Relaxed structures from a DFT study of these cases:
- Sn in place of one Rh atom in the top plane of the stepped Rh(211) surface
- Sn in place of one Rh atom 0.7 Å below the stepped Rh(211) surface
- Sn in place of one Rh atom 2.2 Å below the stepped Rh(211) surface
- Sn in place of one Rh atom 4.5 Å below the stepped Rh(211) surface

They can include metastable forms, forms that only their symmetry keeps from distorting, and reference structures, such as a clean host or a free molecule. Many lattices were held, and may come from another functional. Learned potentials proposed many of the starting structures, and made any amorphous part.

A slab (55 Rh and 1 Sn atoms), relaxed in rev-vdW-DF2 with the first 16 atoms held:
56
Lattice="8.5123 0 0 -1.7025 8.3403 0 0 0 23.6" pbc="T T F"
Rh 4.256 1.738 5.5
Rh 5.959 3.823 5.5
Rh -0.851 5.908 5.5
Rh 0.851 7.993 5.5
Rh 6.81 1.39 6.277
Rh 0 3.475 6.277
Rh 1.702 5.56 6.277
Rh 3.405 7.645 6.277
Rh 0.851 1.042 7.054
Rh 2.554 3.128 7.054
Rh 4.256 5.213 7.054
Rh 5.959 7.298 7.054
Rh 3.405 0.695 7.831
Rh 5.107 2.78 7.831
Rh 6.81 4.865 7.831
Rh 0 6.95 7.831
Rh 5.98 0.336 8.579
Rh 7.676 2.414 8.579
Rh 0.868 4.503 8.581
Rh 2.571 6.59 8.58
Rh 1.717 2.073 9.376
Rh 3.418 4.16 9.38
Rh 5.122 6.244 9.376
Rh -1.693 8.333 9.382
Rh 4.267 1.73 10.14
Rh 5.968 3.814 10.14
Rh -0.846 5.9 10.138
Rh 0.86 7.989 10.138
Rh 6.809 1.391 10.917
Rh 0.01 3.477 10.885
Rh 1.703 5.56 10.898
Rh 3.405 7.635 10.885
Rh 0.846 1.044 11.699
Rh 2.55 3.128 11.694
Rh 4.255 5.217 11.694
Rh 5.956 7.303 11.699
Rh 3.401 0.702 12.45
Rh 6.803 4.867 12.45
Rh 0.003 6.947 12.441
Rh 5.101 2.785 12.459
Rh 5.976 0.334 13.233
Rh 7.677 2.418 13.233
Rh 0.859 4.501 13.211
Rh 2.572 6.599 13.211
Rh 1.705 2.079 14.047
Rh 5.114 6.253 14.047
Rh -1.673 8.317 14.042
Rh 3.416 4.161 14.065
Rh 4.235 1.75 14.734
Rh 5.942 3.841 14.734
Rh -0.857 5.895 14.731
Rh 0.862 8.001 14.731
Rh 1.662 5.593 15.447
Rh 0 3.543 15.477
Rh 3.338 7.632 15.477
Sn 6.851 1.357 15.741

A slab (55 Rh and 1 Sn atoms), relaxed in rev-vdW-DF2 with the first 16 atoms held:
56
Lattice="8.5123 0 0 -1.7025 8.3403 0 0 0 23.6" pbc="T T F"
Rh 4.256 1.738 5.5
Rh 5.959 3.823 5.5
Rh -0.851 5.908 5.5
Rh 0.851 7.993 5.5
Rh 6.81 1.39 6.277
Rh 0 3.475 6.277
Rh 1.702 5.56 6.277
Rh 3.405 7.645 6.277
Rh 0.851 1.042 7.054
Rh 2.554 3.128 7.054
Rh 4.256 5.213 7.054
Rh 5.959 7.298 7.054
Rh 3.405 0.695 7.831
Rh 5.107 2.78 7.831
Rh 6.81 4.865 7.831
Rh 0 6.95 7.831
Rh 5.973 0.336 8.585
Rh 7.68 2.414 8.577
Rh 0.87 4.502 8.578
Rh 2.575 6.588 8.577
Rh 1.714 2.074 9.376
Rh 3.418 4.161 9.376
Rh 5.115 6.251 9.374
Rh -1.696 8.333 9.374
Rh 5.97 3.822 10.126
Rh -0.849 5.906 10.14
Rh 0.854 7.982 10.126
Rh 4.261 1.734 10.154
Rh 6.81 1.386 10.907
Rh 0.001 3.474 10.899
Rh 1.704 5.559 10.899
Rh 3.409 7.646 10.907
Rh 0.853 1.04 11.691
Rh 2.555 3.127 11.699
Rh 4.259 5.211 11.692
Rh 5.968 7.29 11.697
Rh 6.799 4.864 12.437
Rh -0.001 6.961 12.437
Rh 3.411 0.706 12.477
Rh 5.097 2.772 12.477
Rh 5.972 0.337 13.221
Rh 7.666 2.417 13.214
Rh 0.858 4.512 13.213
Rh 2.57 6.601 13.214
Rh 1.675 2.083 14.036
Rh 3.401 4.197 14.036
Rh 5.126 6.239 14.057
Rh -1.683 8.325 14.057
Rh -0.853 5.909 14.738
Rh 0.837 7.944 14.75
Rh 6.004 3.846 14.75
Sn 4.158 1.818 15.137
Rh 6.812 1.403 15.467
Rh -0.024 3.511 15.463
Rh 1.662 5.577 15.463
Rh 3.392 7.64 15.467

A slab (55 Rh and 1 Sn atoms), relaxed in rev-vdW-DF2 with the first 16 atoms held:
56
Lattice="8.5123 0 0 -1.7025 8.3403 0 0 0 23.6" pbc="T T F"
Rh 4.256 1.738 5.5
Rh 5.959 3.823 5.5
Rh -0.851 5.908 5.5
Rh 0.851 7.993 5.5
Rh 6.81 1.39 6.277
Rh 0 3.475 6.277
Rh 1.702 5.56 6.277
Rh 3.405 7.645 6.277
Rh 0.851 1.042 7.054
Rh 2.554 3.128 7.054
Rh 4.256 5.213 7.054
Rh 5.959 7.298 7.054
Rh 3.405 0.695 7.831
Rh 5.107 2.78 7.831
Rh 6.81 4.865 7.831
Rh 0 6.95 7.831
Rh 5.977 0.333 8.582
Rh 7.682 2.423 8.568
Rh 0.87 4.502 8.584
Rh 2.567 6.584 8.568
Rh 1.714 2.072 9.382
Rh 3.42 4.161 9.382
Rh 5.122 6.247 9.377
Rh -1.692 8.328 9.377
Rh 5.966 3.82 10.142
Rh -0.832 5.892 10.137
Rh 0.855 7.986 10.142
Rh 4.271 1.726 10.151
Rh 6.835 1.409 10.881
Rh 0.01 3.475 10.911
Rh 1.704 5.55 10.911
Rh 3.391 7.617 10.881
Rh 0.834 1.039 11.701
Rh 2.554 3.127 11.701
Rh 4.256 5.23 11.701
Rh 5.983 7.278 11.706
Rh 3.367 0.709 12.458
Rh 5.086 2.814 12.458
Rh 6.807 4.867 12.458
Rh -0.002 6.952 12.458
Rh 7.703 2.442 13.249
Rh 0.872 4.5 13.238
Rh 2.552 6.56 13.248
Sn 5.972 0.337 13.259
Rh 1.724 2.069 14.079
Rh 3.425 4.152 14.078
Rh 5.136 6.184 14.123
Rh -1.627 8.326 14.123
Rh -0.837 5.896 14.744
Rh 4.244 1.747 14.808
Rh 5.977 3.793 14.765
Rh 0.884 7.981 14.765
Rh 6.821 1.429 15.531
Rh -0.008 3.495 15.486
Rh 1.681 5.564 15.486
Rh 3.37 7.627 15.53

A slab (55 Rh and 1 Sn atoms), relaxed in rev-vdW-DF2 with the first 16 atoms held:
56
Lattice="8.5123 0 0 -1.7025 8.3403 0 0 0 23.6" pbc="T T F"
Rh 4.256 1.738 5.5
Rh 5.959 3.823 5.5
Rh -0.851 5.908 5.5
Rh 0.851 7.993 5.5
Rh 6.81 1.39 6.277
Rh 0 3.475 6.277
Rh 1.702 5.56 6.277
Rh 3.405 7.645 6.277
Rh 0.851 1.042 7.054
Rh 2.554 3.128 7.054
Rh 4.256 5.213 7.054
Rh 5.959 7.298 7.054
Rh 3.405 0.695 7.831
Rh 5.107 2.78 7.831
Rh 6.81 4.865 7.831
Rh 0 6.95 7.831
Rh 5.97 0.322 8.558
Rh 7.688 2.427 8.558
Rh 0.87 4.506 8.583
Rh 2.568 6.587 8.583
Rh 1.697 2.079 9.387
Rh 3.412 4.164 9.389
Rh 5.112 6.262 9.387
Rh -1.669 8.313 9.367
Rh 4.225 1.736 10.148
Rh 5.954 3.854 10.148
Rh -0.843 5.9 10.154
Rh 0.86 7.986 10.154
Sn 6.81 1.39 10.931
Rh 0.041 3.513 10.927
Rh 1.708 5.555 10.928
Rh 3.377 7.597 10.926
Rh 0.89 1.036 11.737
Rh 2.559 3.128 11.727
Rh 4.257 5.208 11.727
Rh 5.973 7.261 11.737
Rh 3.424 0.698 12.482
Rh 5.074 2.808 12.52
Rh 6.81 4.846 12.482
Rh -0.003 6.952 12.473
Rh 5.97 0.327 13.306
Rh 7.683 2.426 13.306
Rh 0.875 4.505 13.254
Rh 2.571 6.582 13.254
Rh 1.728 2.069 14.096
Rh 3.408 4.167 14.116
Rh 5.128 6.234 14.096
Rh -1.687 8.328 14.093
Rh 4.259 1.73 14.797
Rh 5.966 3.821 14.797
Rh -0.843 5.904 14.763
Rh 0.856 7.985 14.763
Rh 6.78 1.415 15.514
Rh -0.006 3.524 15.509
Rh 1.672 5.585 15.501
Rh 3.356 7.642 15.509
